Relaxed structures from a DFT study of CO on Se's site in free-standing monolayer InSe

They can include metastable forms and reference structures, such as a clean host or a free molecule. Learned potentials proposed many of the starting structures, and made any amorphous part.

A slab (CIn72OSe71, charge +2), relaxed in r2SCAN+rVV10:
145
Lattice="24.0428 0 0 -12.0214 20.8217 0 0 0 21" pbc="T T F"
Se 0 2.3 7.111
Se 4.072 2.284 7.143
Se 19.971 2.284 7.143
Se -2.018 5.853 7.131
Se 2.019 5.854 7.13
Se 8.031 2.308 7.232
Se 12.022 2.309 7.238
Se 16.012 2.308 7.232
Se 6.026 5.788 7.222
Se 10.024 5.781 7.239
Se 14.02 5.781 7.239
Se 18.017 5.788 7.222
Se -4.016 9.27 7.224
Se 0 9.286 7.198
Se 4.017 9.27 7.224
Se 8.02 9.255 7.238
Se 12.022 9.251 7.245
Se 16.023 9.255 7.238
Se -6.013 12.726 7.238
Se -2.005 12.735 7.226
Se 2.006 12.735 7.226
Se 6.013 12.726 7.238
Se 10.018 12.719 7.245
Se 14.025 12.719 7.245
Se -8.011 16.185 7.238
Se -4.004 16.19 7.234
Se 0 16.194 7.232
Se 4.004 16.19 7.234
Se 8.011 16.185 7.238
Se 12.022 16.178 7.235
Se -9.995 19.635 7.199
Se -5.991 19.648 7.215
Se 5.992 19.648 7.215
Se 9.995 19.635 7.199
Se -1.997 19.659 7.231
Se 1.997 19.659 7.231
In 2.042 3.496 8.225
In 22.001 3.496 8.225
In 12.021 20.804 8.347
In 0 6.975 8.428
In 6.042 3.478 8.48
In 10.032 3.473 8.517
In 14.011 3.473 8.517
In 18.001 3.478 8.48
In 8.035 6.95 8.513
In 12.022 6.943 8.523
In 16.008 6.95 8.513
In 4.035 6.964 8.475
In 20.008 6.964 8.475
In -2.008 10.43 8.494
In 2.009 10.43 8.494
In 6.025 10.419 8.513
In 10.023 10.406 8.524
In 14.021 10.406 8.524
In 18.018 10.419 8.514
In -4.007 13.881 8.514
In 0 13.885 8.508
In 4.008 13.88 8.514
In 8.015 13.868 8.521
In 12.022 13.858 8.524
In 16.028 13.868 8.521
In -6 17.336 8.509
In -2 17.346 8.513
In 2 17.346 8.513
In 6.001 17.336 8.509
In 10.015 17.313 8.503
In 14.028 17.313 8.503
In -7.985 20.804 8.457
In -3.991 20.811 8.503
In 0 20.817 8.515
In 3.991 20.811 8.503
In 7.985 20.804 8.457
In 2.4 3.701 10.989
In 21.643 3.701 10.989
In 12.022 20.515 11.126
In 0 6.959 11.211
In -7.991 20.807 11.239
In 7.991 20.807 11.239
In 6.061 3.483 11.278
In 10.03 3.473 11.305
In 14.013 3.473 11.305
In 17.982 3.483 11.278
In 8.035 6.948 11.301
In 12.022 6.94 11.311
In 16.008 6.948 11.301
In 4.047 6.975 11.273
In 19.996 6.975 11.273
In -2.001 10.421 11.279
In 2.001 10.421 11.279
In 6.023 10.414 11.301
In 10.022 10.404 11.312
In 14.022 10.404 11.312
In 18.02 10.414 11.301
In -4.005 13.878 11.301
In 0 13.882 11.295
In 4.006 13.878 11.301
In 8.013 13.863 11.309
In 12.022 13.854 11.312
In 16.031 13.863 11.309
In -6.002 17.341 11.295
In -2 17.346 11.299
In 2.001 17.346 11.299
In 6.003 17.341 11.295
In 10.008 17.287 11.295
In 14.035 17.287 11.294
In -3.997 20.807 11.288
In 0 20.815 11.301
In 3.998 20.807 11.288
Se 3.951 2.318 12.524
Se 20.092 2.318 12.524
Se -1.978 5.742 12.514
Se 1.979 5.742 12.514
Se 0 9.22 12.54
Se -10.017 19.676 12.546
Se 10.017 19.676 12.546
Se 8.004 2.304 12.571
Se 12.022 2.306 12.586
Se 16.039 2.304 12.572
Se 6.005 5.779 12.564
Se 10.016 5.778 12.588
Se 14.027 5.778 12.588
Se 18.038 5.779 12.565
Se -3.996 9.247 12.566
Se 3.996 9.247 12.566
Se 8.011 9.249 12.587
Se 12.022 9.249 12.592
Se 16.033 9.249 12.587
Se -6.004 12.719 12.586
Se -2 12.714 12.574
Se 2 12.714 12.574
Se 6.005 12.719 12.586
Se 10.015 12.719 12.592
Se 14.028 12.719 12.592
Se -8.008 16.193 12.584
Se -4.008 16.194 12.579
Se 0 16.19 12.579
Se 4.009 16.194 12.579
Se 8.009 16.193 12.584
Se 12.022 16.188 12.587
Se -6.03 19.675 12.561
Se -2.008 19.662 12.579
Se 2.008 19.662 12.579
Se 6.031 19.675 12.561
C 0 1.722 12.863
O 0 2.179 13.889

A slab (CIn72OSe71, charge +2), relaxed in rev-vdW-DF2:
145
Lattice="24.2958 0 0 -12.1479 21.0408 0 0 0 21" pbc="T T F"
Se 0 2.327 7.026
Se 4.118 2.309 7.068
Se 8.116 2.334 7.15
Se 16.18 2.334 7.149
Se 20.178 2.309 7.067
Se -2.04 5.919 7.056
Se 2.04 5.919 7.057
Se 6.091 5.852 7.139
Se 18.205 5.852 7.14
Se -4.059 9.369 7.145
Se 0 9.384 7.122
Se 4.059 9.369 7.144
Se -2.027 12.869 7.148
Se 2.027 12.869 7.148
Se -10.093 19.838 7.114
Se 10.093 19.838 7.113
Se -6.054 19.856 7.137
Se 6.054 19.856 7.136
Se 12.148 2.335 7.156
Se 10.129 5.844 7.156
Se 14.167 5.845 7.156
Se 8.104 9.355 7.156
Se 12.148 9.351 7.162
Se 16.192 9.355 7.157
Se -6.076 12.861 7.158
Se 6.076 12.861 7.158
Se 10.123 12.854 7.163
Se 14.173 12.854 7.164
Se 12.148 16.349 7.155
Se -8.094 16.355 7.158
Se -4.046 16.362 7.155
Se 0 16.366 7.153
Se 4.046 16.362 7.154
Se 8.094 16.355 7.157
Se -2.019 19.867 7.151
Se 2.018 19.867 7.151
In 2.066 3.534 8.154
In 22.23 3.534 8.154
In 12.148 21.016 8.257
In 6.111 3.52 8.416
In 10.138 3.513 8.45
In 14.158 3.513 8.45
In 18.185 3.52 8.416
In 4.082 7.041 8.412
In 8.121 7.025 8.446
In 16.175 7.025 8.446
In 20.214 7.041 8.413
In 0 7.052 8.371
In -2.03 10.54 8.431
In 2.03 10.54 8.431
In 6.089 10.53 8.448
In 18.207 10.53 8.449
In 0 14.032 8.445
In 4.05 14.028 8.45
In -6.063 17.52 8.446
In -2.021 17.531 8.448
In 2.021 17.531 8.448
In 6.063 17.52 8.444
In 10.12 17.493 8.437
In 14.176 17.493 8.438
In -8.067 21.022 8.397
In -4.032 21.033 8.439
In 0 21.038 8.449
In 4.032 21.033 8.438
In 8.067 21.022 8.396
In 12.148 7.018 8.454
In 10.128 10.517 8.457
In 14.167 10.517 8.457
In -4.05 14.028 8.451
In 8.099 14.013 8.455
In 12.148 14.003 8.458
In 16.197 14.013 8.456
In 2.406 3.728 10.951
In 21.889 3.728 10.951
In 12.148 20.706 11.063
In 6.127 3.526 11.234
In 18.168 3.526 11.234
In 0 7.034 11.176
In 4.093 7.047 11.231
In 20.203 7.047 11.231
In -2.023 10.531 11.238
In 2.023 10.531 11.238
In -8.075 21.029 11.2
In -4.04 21.03 11.246
In 4.039 21.03 11.245
In 8.075 21.029 11.199
In 10.136 3.513 11.259
In 14.16 3.513 11.259
In 8.121 7.025 11.256
In 12.148 7.016 11.264
In 16.175 7.025 11.256
In 6.087 10.525 11.257
In 10.127 10.515 11.266
In 14.169 10.515 11.267
In 18.209 10.525 11.258
In -4.048 14.026 11.259
In 0 14.029 11.254
In 4.048 14.026 11.258
In 8.097 14.009 11.265
In 12.148 14 11.268
In 16.199 14.009 11.266
In -6.065 17.526 11.253
In -2.022 17.53 11.257
In 2.022 17.53 11.256
In 6.065 17.526 11.252
In 10.114 17.469 11.251
In 14.182 17.469 11.252
In 0 21.037 11.257
Se 4.001 2.346 12.496
Se 8.09 2.332 12.543
Se 16.205 2.332 12.543
Se 20.294 2.346 12.495
Se -2.003 5.805 12.486
Se 2.003 5.805 12.486
Se 6.073 5.844 12.538
Se 18.223 5.844 12.538
Se -4.039 9.345 12.539
Se 0 9.321 12.516
Se 4.04 9.345 12.538
Se -2.022 12.849 12.546
Se 2.022 12.849 12.546
Se -10.125 19.886 12.517
Se -6.092 19.883 12.533
Se -2.029 19.871 12.55
Se 2.029 19.871 12.549
Se 6.092 19.883 12.532
Se 10.125 19.886 12.516
Se 12.148 2.333 12.555
Se 10.123 5.842 12.557
Se 14.173 5.842 12.557
Se 8.096 9.349 12.557
Se 12.148 9.348 12.561
Se 16.2 9.349 12.558
Se -6.068 12.854 12.558
Se 6.068 12.854 12.557
Se 10.121 12.853 12.563
Se 14.175 12.853 12.563
Se -8.093 16.365 12.556
Se -4.051 16.366 12.551
Se 0 16.362 12.55
Se 4.051 16.366 12.551
Se 8.093 16.365 12.555
Se 12.148 16.358 12.559
C -0.001 1.817 12.898
O -0.001 2.165 13.974

A slab (CIn72OSe71, charge +1, net moment 1 μB), relaxed in rev-vdW-DF2:
145
Lattice="24.2958 0 0 -12.1479 21.0408 0 0 0 21" pbc="T T F"
Se 0.023 2.324 7.655
Se 4.086 2.32 7.654
Se 8.112 2.333 7.688
Se 12.148 2.335 7.696
Se 16.185 2.338 7.696
Se 20.201 2.324 7.661
Se 6.075 5.848 7.699
Se 10.119 5.847 7.699
Se 14.161 5.849 7.697
Se -2.037 5.891 7.66
Se 2.029 5.863 7.67
Se 18.205 5.854 7.694
Se -4.056 9.362 7.695
Se 0.002 9.359 7.696
Se 4.052 9.352 7.707
Se 8.096 9.354 7.706
Se 12.141 9.356 7.703
Se 16.188 9.359 7.697
Se -6.072 12.86 7.696
Se -2.02 12.858 7.699
Se 2.03 12.858 7.704
Se 6.075 12.858 7.712
Se 10.12 12.86 7.708
Se 14.169 12.861 7.701
Se -8.088 16.356 7.69
Se -4.037 16.357 7.695
Se 0.008 16.361 7.701
Se 4.053 16.362 7.705
Se 8.099 16.363 7.709
Se 12.145 16.363 7.701
Se -10.09 19.849 7.655
Se -6.05 19.858 7.682
Se -2.012 19.865 7.695
Se 2.028 19.868 7.7
Se 6.069 19.866 7.699
Se 10.109 19.858 7.672
In 22.265 3.51 8.796
In 2.072 3.514 8.899
In 12.165 20.996 8.901
In 12.153 -0.001 8.99
In 16.191 -0.002 8.989
In 6.096 3.506 8.97
In 10.129 3.51 8.987
In 14.159 3.514 8.987
In 18.19 3.521 8.977
In 0.007 7.026 8.966
In 4.058 7.02 8.991
In 8.102 7.019 8.993
In 12.139 7.02 8.992
In 16.173 7.028 8.987
In 20.218 7.035 8.976
In -2.027 10.527 8.987
In 2.031 10.527 8.995
In 6.077 10.522 9.002
In 10.12 10.522 8.999
In 14.162 10.525 8.993
In 18.209 10.529 8.987
In -4.046 14.024 8.99
In 0.005 14.026 8.994
In 4.051 14.026 9.001
In 8.099 14.023 9.004
In 12.145 14.021 8.996
In 16.197 14.021 8.989
In -10.112 17.515 8.973
In -6.061 17.521 8.981
In -2.016 17.529 8.989
In 2.028 17.531 8.995
In 6.072 17.526 8.997
In 10.123 17.523 8.994
In -8.071 21.025 8.954
In -4.032 21.036 8.98
In 8.091 21.028 8.969
In 21.86 3.744 11.589
In 2.157 3.514 11.712
In 12.207 20.923 11.714
In 12.155 -0.002 11.797
In 20.249 0.001 11.774
In 6.109 3.507 11.779
In 10.128 3.51 11.795
In 14.149 3.516 11.794
In 18.146 3.527 11.79
In 0.001 7.011 11.771
In 4.045 7.002 11.802
In 8.098 7.018 11.801
In 12.134 7.021 11.8
In 16.164 7.033 11.795
In 20.191 7.07 11.789
In -2.022 10.524 11.793
In 2.027 10.519 11.802
In 6.073 10.517 11.81
In 10.117 10.524 11.807
In 14.159 10.528 11.801
In 18.202 10.536 11.794
In -4.044 14.022 11.797
In 0.006 14.025 11.801
In 4.051 14.026 11.809
In 8.101 14.03 11.812
In 12.144 14.026 11.804
In 16.197 14.022 11.796
In -10.106 17.504 11.782
In -6.058 17.519 11.788
In -2.014 17.528 11.796
In 2.03 17.53 11.802
In 6.077 17.533 11.804
In 10.132 17.543 11.805
In -8.057 21.017 11.76
In -4.029 21.034 11.787
In 4.047 21.036 11.795
C 0.315 2.156 12.597
Se 4.074 2.311 13.071
Se 8.106 2.33 13.084
Se 12.144 2.336 13.091
Se 16.175 2.337 13.092
Se 20.22 2.355 13.079
Se 1.995 5.794 13.073
Se 6.067 5.831 13.084
Se 10.116 5.842 13.091
Se 14.16 5.848 13.091
Se -2.052 5.86 13.077
Se 18.199 5.858 13.082
Se -0.004 9.328 13.079
Se 4.04 9.333 13.094
Se 8.095 9.348 13.099
Se -4.059 9.371 13.091
Se 12.142 9.355 13.095
Se 16.188 9.361 13.091
Se -6.074 12.863 13.092
Se -2.02 12.851 13.09
Se 2.025 12.85 13.096
Se 6.075 12.857 13.099
Se 10.124 12.862 13.101
Se 14.171 12.865 13.093
Se -8.087 16.363 13.086
Se -4.04 16.359 13.087
Se 0.006 16.361 13.092
Se 4.056 16.368 13.097
Se 8.11 16.382 13.096
Se 12.157 16.377 13.087
Se -10.088 19.865 13.072
Se -6.058 19.863 13.075
Se -2.015 19.867 13.087
Se 2.032 19.872 13.091
Se 6.092 19.887 13.082
Se 10.152 19.923 13.076
O -0.474 2.613 13.346

A slab (CIn72OSe71), relaxed in rev-vdW-DF2:
145
Lattice="24.2958 0 0 -12.1479 21.0408 0 0 0 21" pbc="T T F"
Se 4.066 2.324 7.767
Se 8.11 2.332 7.778
Se 12.153 2.334 7.782
Se 16.198 2.338 7.796
Se 20.242 2.342 7.833
Se -2.03 5.846 7.831
Se 2.018 5.834 7.792
Se 6.062 5.841 7.802
Se 10.115 5.846 7.785
Se 14.165 5.848 7.787
Se 18.215 5.849 7.809
Se -4.049 9.35 7.797
Se 0.002 9.338 7.819
Se 4.048 9.343 7.81
Se 8.093 9.351 7.794
Se 12.14 9.355 7.786
Se 16.191 9.356 7.787
Se -2.015 12.847 7.797
Se -6.067 12.854 7.782
Se 2.032 12.85 7.801
Se 6.077 12.857 7.803
Se 10.12 12.862 7.794
Se 14.167 12.863 7.784
Se -8.087 16.356 7.778
Se -4.034 16.355 7.783
Se 0.015 16.357 7.793
Se 4.061 16.364 7.802
Se 8.106 16.37 7.811
Se 12.145 16.375 7.802
Se -10.104 19.862 7.768
Se -6.057 19.862 7.785
Se -2.008 19.864 7.783
Se 2.04 19.869 7.797
Se 6.088 19.878 7.82
Se 10.132 19.883 7.796
Se 0.044 2.31 7.903
In 16.203 0.002 9.094
In -1.997 3.491 9.064
In 6.077 3.488 9.069
In 10.126 3.506 9.07
In 14.166 3.51 9.076
In 18.203 3.515 9.099
In 0.019 6.999 9.105
In 4.032 7 9.096
In 8.09 7.011 9.081
In 12.136 7.018 9.075
In 16.18 7.024 9.082
In 20.231 7.025 9.099
In -2.024 10.515 9.093
In 2.03 10.517 9.099
In 6.073 10.518 9.092
In 10.117 10.524 9.081
In 14.163 10.527 9.074
In 18.216 10.523 9.075
In -8.096 14.023 9.069
In -4.043 14.021 9.077
In 0.008 14.022 9.086
In 4.054 14.025 9.092
In 8.101 14.03 9.093
In 12.146 14.034 9.081
In -10.105 17.538 9.068
In -6.063 17.523 9.069
In -2.013 17.528 9.075
In 2.034 17.53 9.087
In 6.081 17.532 9.1
In 10.127 17.555 9.098
In -8.09 21.035 9.064
In -4.035 21.036 9.069
In 0.009 21.039 9.077
In 8.122 21.032 9.107
In 2.107 3.524 9.165
In 12.177 20.96 9.169
In 16.198 0 11.9
In 20.267 0.007 11.916
In 6.095 3.489 11.875
In 10.126 3.506 11.875
In 14.143 3.514 11.882
In 18.128 3.524 11.907
In 21.903 3.723 11.851
In 0.004 6.998 11.914
In 4.02 6.982 11.907
In 8.086 7.011 11.887
In 12.128 7.021 11.881
In 16.162 7.034 11.887
In 20.186 7.085 11.907
In -2.025 10.522 11.899
In 2.029 10.514 11.905
In 6.069 10.515 11.899
In 10.113 10.525 11.888
In 14.156 10.532 11.881
In 18.201 10.541 11.881
In -8.095 14.021 11.875
In -4.042 14.02 11.884
In 0.009 14.022 11.893
In 4.054 14.025 11.899
In 8.101 14.035 11.899
In 12.143 14.037 11.887
In -10.095 17.516 11.875
In -6.056 17.514 11.876
In -2.011 17.526 11.882
In 2.034 17.529 11.893
In 6.083 17.535 11.906
In 10.138 17.574 11.908
In -8.056 21.015 11.875
In -4.023 21.035 11.875
In 0.01 21.038 11.884
In 2.068 3.439 11.991
In -12.054 21.024 11.997
C 0.268 2.176 12.667
O -0.717 2.731 13.141
Se 4.135 2.286 13.212
Se 8.123 2.328 13.171
Se 12.139 2.335 13.176
Se 16.144 2.338 13.201
Se 20.141 2.351 13.231
Se 2.004 5.828 13.23
Se 6.069 5.826 13.172
Se 10.114 5.842 13.171
Se -2.085 5.933 13.233
Se 14.149 5.85 13.175
Se 18.182 5.868 13.188
Se -0.004 9.345 13.188
Se 4.049 9.335 13.187
Se 8.097 9.347 13.182
Se -4.075 9.397 13.2
Se 12.139 9.356 13.174
Se 16.181 9.368 13.175
Se -6.074 12.865 13.176
Se -2.019 12.859 13.183
Se 2.029 12.855 13.189
Se 6.078 12.856 13.187
Se 10.126 12.86 13.182
Se 14.171 12.866 13.171
Se -8.075 16.344 13.171
Se -4.032 16.354 13.172
Se 0.009 16.36 13.18
Se 4.056 16.364 13.19
Se 8.113 16.374 13.188
Se 12.162 16.376 13.173
Se -10.027 19.81 13.217
Se -6.033 19.849 13.164
Se -2.007 19.862 13.173
Se 2.028 19.867 13.183
Se 6.08 19.88 13.189
Se 10.131 19.898 13.231

A slab (CIn72OSe71, charge -1, net moment 1 μB), relaxed in rev-vdW-DF2:
145
Lattice="24.2958 0 0 -12.1479 21.0408 0 0 0 21" pbc="T T F"
Se 0.008 2.344 7.192
Se 20.233 2.308 7.211
Se -2.014 5.848 7.231
Se -10.114 19.879 7.229
Se 6.057 19.862 7.25
Se 10.09 19.874 7.21
Se 4.042 2.347 7.273
Se 8.095 2.341 7.263
Se 12.145 2.336 7.254
Se 16.194 2.333 7.255
Se 2.029 5.834 7.274
Se 6.078 5.847 7.262
Se 10.128 5.847 7.258
Se 14.178 5.844 7.256
Se 18.233 5.835 7.256
Se -4.05 9.338 7.268
Se 0.001 9.338 7.264
Se 4.05 9.346 7.263
Se 16.201 9.349 7.263
Se 8.103 9.355 7.258
Se 12.153 9.354 7.259
Se 2.017 12.848 7.26
Se -6.08 12.855 7.267
Se -2.032 12.85 7.259
Se 6.071 12.857 7.254
Se 10.126 12.864 7.256
Se 14.173 12.863 7.263
Se -8.11 16.37 7.267
Se -4.06 16.363 7.259
Se -0.012 16.358 7.259
Se 4.035 16.355 7.252
Se 8.093 16.364 7.254
Se 12.145 16.379 7.256
Se -6.085 19.879 7.263
Se -2.037 19.871 7.26
Se 2.009 19.865 7.252
In 10.122 3.505 8.545
In 14.177 3.502 8.543
In 18.251 3.483 8.532
In 8.1 7.014 8.547
In 12.156 7.014 8.545
In 16.215 7.003 8.544
In -2.024 10.507 8.55
In 6.072 10.52 8.545
In 10.128 10.528 8.545
In 14.179 10.524 8.548
In -4.053 14.025 8.549
In -0.008 14.018 8.547
In 4.042 14.02 8.544
In 8.096 14.033 8.543
In 12.147 14.048 8.544
In -6.085 17.542 8.549
In -2.036 17.532 8.547
In 2.016 17.529 8.543
In 6.064 17.531 8.538
In 10.117 17.571 8.531
In -0.01 21.038 8.544
In 4.042 21.033 8.539
In 8.095 21.038 8.541
In 4.025 0.005 8.559
In 8.084 0.002 8.551
In 24.277 0.012 8.558
In 1.975 3.478 8.571
In 6.062 3.507 8.556
In 22.272 3.484 8.561
In -4.02 6.984 8.551
In -0.007 6.989 8.56
In 4.043 7.003 8.556
In -6.066 10.513 8.555
In 2.019 10.507 8.552
In -8.101 14.038 8.555
In -10.134 17.574 8.55
In 14.184 3.5 11.348
In 18.271 3.48 11.34
In 16.223 7.001 11.35
In 8.099 14.04 11.348
In 12.15 14.056 11.35
In 2.013 17.527 11.349
In 6.061 17.525 11.344
In 10.124 17.589 11.339
In 4.036 21.034 11.344
In 4.003 0.022 11.37
In 8.077 0.003 11.358
In -0.137 0.336 11.407
In -1.799 3.217 11.41
In 2.01 3.497 11.403
In 6.079 3.513 11.36
In 10.131 3.507 11.351
In -3.984 6.934 11.359
In -0.004 6.962 11.371
In 4.057 7.016 11.359
In 8.108 7.019 11.352
In 12.162 7.015 11.351
In -6.057 10.503 11.361
In -2.024 10.499 11.356
In 2.016 10.5 11.358
In 6.078 10.527 11.351
In 10.132 10.532 11.351
In 14.183 10.527 11.354
In -4.055 14.024 11.356
In -0.01 14.015 11.353
In 4.04 14.017 11.35
In -8.105 14.051 11.361
In -6.092 17.545 11.355
In -2.04 17.531 11.353
In -10.16 17.632 11.358
In -0.013 21.038 11.35
In 8.078 21.029 11.359
Se 8.114 2.343 12.644
Se 12.154 2.336 12.638
Se 16.206 2.333 12.624
C 0.32 2.52 12.61
Se -1.987 5.718 12.616
Se 10.136 5.848 12.638
Se 14.185 5.842 12.635
Se 18.239 5.822 12.631
Se 6.093 5.856 12.647
Se -4.038 9.309 12.633
Se -0.005 9.329 12.641
Se 16.202 9.343 12.641
Se 4.061 9.362 12.644
Se 8.108 9.361 12.638
Se 12.155 9.356 12.638
Se -2.033 12.846 12.642
Se 2.016 12.847 12.64
Se -6.08 12.855 12.641
Se 6.075 12.865 12.638
Se 10.127 12.87 12.635
Se 14.167 12.867 12.641
Se -8.129 16.397 12.633
Se -4.064 16.364 12.641
Se -0.013 16.358 12.637
Se 4.034 16.353 12.637
Se 8.098 16.375 12.624
Se 12.137 16.392 12.631
Se -6.096 19.879 12.64
Se -2.039 19.87 12.639
Se 2.007 19.865 12.637
Se 6.04 19.852 12.636
Se -10.213 19.968 12.617
Se 4.093 2.348 12.67
Se 20.244 2.304 12.657
Se 2.057 5.877 12.669
Se 10.093 19.885 12.656
O 0.242 2.472 13.808

A slab (CIn72OSe71, charge -2), relaxed in rev-vdW-DF2:
145
Lattice="24.2958 0 0 -12.1479 21.0408 0 0 0 21" pbc="T T F"
Se 20.233 2.293 6.912
Se -1.992 5.879 6.912
Se 8.085 2.343 6.995
Se 12.144 2.341 6.987
Se 16.199 2.336 6.988
Se 2.011 5.812 7.035
Se 6.059 5.846 7.002
Se 10.12 5.845 6.99
Se 14.18 5.842 6.981
Se 18.245 5.831 6.981
Se 4.044 9.343 7.007
Se 8.098 9.35 6.986
Se 12.151 9.35 6.981
Se 16.204 9.346 6.981
Se -4.047 9.351 6.987
Se 0.005 9.352 7.002
Se -6.078 12.86 6.987
Se -2.03 12.869 6.984
Se 2.022 12.861 6.994
Se 6.07 12.86 6.986
Se 10.124 12.859 6.985
Se 14.171 12.861 6.989
Se -8.11 16.374 6.994
Se -4.065 16.377 6.995
Se -0.01 16.371 6.992
Se 4.045 16.366 6.994
Se 8.103 16.374 7.007
Se 12.139 16.378 7.001
Se -6.101 19.888 7.01
Se -2.043 19.88 6.995
Se 2.013 19.872 6.984
Se 6.076 19.867 7.002
Se 10.144 19.9 7.034
Se 0.012 2.331 7.063
Se 4.009 2.354 7.054
Se -10.157 19.898 7.053
In 4.013 0.021 8.335
In 8.07 0.009 8.289
In 12.138 0.002 8.274
In 16.2 -0.001 8.272
In 20.263 0.025 8.299
In 6.039 3.499 8.298
In 10.111 3.5 8.276
In 14.184 3.5 8.273
In 18.286 3.469 8.256
In -3.984 6.977 8.256
In -0.013 6.987 8.299
In 4.01 6.986 8.301
In 8.081 7.006 8.277
In 12.155 7.007 8.267
In 16.229 6.995 8.262
In -6.062 10.514 8.273
In -2.022 10.519 8.272
In 2.017 10.515 8.29
In 6.068 10.518 8.275
In 10.124 10.52 8.268
In 14.182 10.518 8.267
In -8.099 14.041 8.276
In -4.056 14.034 8.274
In -0.007 14.029 8.277
In 4.047 14.029 8.279
In 8.098 14.034 8.275
In 12.146 14.046 8.276
In -2.039 17.542 8.278
In 2.02 17.539 8.277
In 6.075 17.543 8.289
In -10.134 17.568 8.298
In -6.096 17.555 8.289
In 10.127 17.582 8.3
In 22.222 3.535 8.362
In -0.013 0.058 8.496
In 1.967 3.489 8.498
In 3.975 0.043 11.144
In 8.063 0.011 11.097
In 12.135 0.003 11.081
In 16.191 0.003 11.078
In 20.251 0.014 11.121
In 6.032 3.501 11.1
In 10.12 3.498 11.082
In 14.205 3.497 11.078
In 18.342 3.465 11.068
In -3.953 6.93 11.068
In -0.01 7.003 11.121
In 4.03 7.004 11.107
In 8.089 7.007 11.082
In 12.163 7.004 11.073
In 16.24 6.989 11.067
In -6.049 10.498 11.078
In -2.031 10.525 11.078
In 2.019 10.517 11.095
In 6.072 10.526 11.079
In 10.128 10.517 11.073
In 14.189 10.512 11.073
In -8.093 14.034 11.082
In -4.059 14.037 11.08
In -0.01 14.03 11.084
In 4.044 14.03 11.086
In 8.093 14.026 11.079
In 12.149 14.039 11.081
In -2.041 17.543 11.085
In 2.017 17.541 11.084
In 6.074 17.54 11.095
In -10.14 17.573 11.099
In -6.102 17.559 11.097
In 10.121 17.556 11.106
In -1.548 3.231 11.18
In 24.102 0.31 11.385
In 1.66 3.52 11.388
Se 16.235 2.343 12.347
Se 18.26 5.822 12.34
Se -4.035 9.316 12.347
Se 8.105 2.349 12.379
Se 12.161 2.342 12.365
Se 20.346 2.345 12.366
Se 4.039 2.384 12.39
Se -1.981 5.755 12.366
Se 10.134 5.847 12.361
Se 14.194 5.843 12.357
Se 6.083 5.855 12.385
Se 12.158 9.346 12.358
Se 16.209 9.334 12.357
Se -0.016 9.383 12.377
Se 4.063 9.377 12.375
Se 8.105 9.355 12.363
Se -6.071 12.845 12.364
Se 14.176 12.848 12.36
Se -2.037 12.871 12.37
Se 2.017 12.871 12.374
Se 6.07 12.861 12.373
Se 10.124 12.851 12.363
Se 8.083 16.341 12.375
Se -8.105 16.354 12.379
Se -4.063 16.373 12.37
Se -0.012 16.372 12.368
Se 4.035 16.366 12.374
Se 12.144 16.352 12.384
Se -10.17 19.858 12.389
Se -6.095 19.884 12.389
Se -2.038 19.88 12.37
Se 2.007 19.876 12.37
Se 6.039 19.87 12.377
Se 2.033 5.988 12.491
Se 10.004 19.793 12.49
C 0.723 1.919 12.928
O 0.549 2.017 14.088
